Relaxed crystal structures

Ni5Al3 (Im-3m), relaxed in r2SCAN:
{"group": "Im-3m", "cell": {"a": 5.662}, "sites": [["Ni", "8c", 0.25, 0.25, 0.25], ["Ni", "2a", 0, 0, 0], ["Al", "6b", 0, 0.5, 0.5]]}

VNi3Al2 (P-3m1), relaxed in r2SCAN:
{"group": "P-3m1", "cell": {"a": 4.063, "c": 4.973}, "sites": [["V", "1a", 0, 0, 0], ["Ni", "1b", 0, 0, 0.5], ["Ni", "2d", "1/3", "2/3", 0.1537], ["Al", "2d", "1/3", "2/3", 0.6618]]}
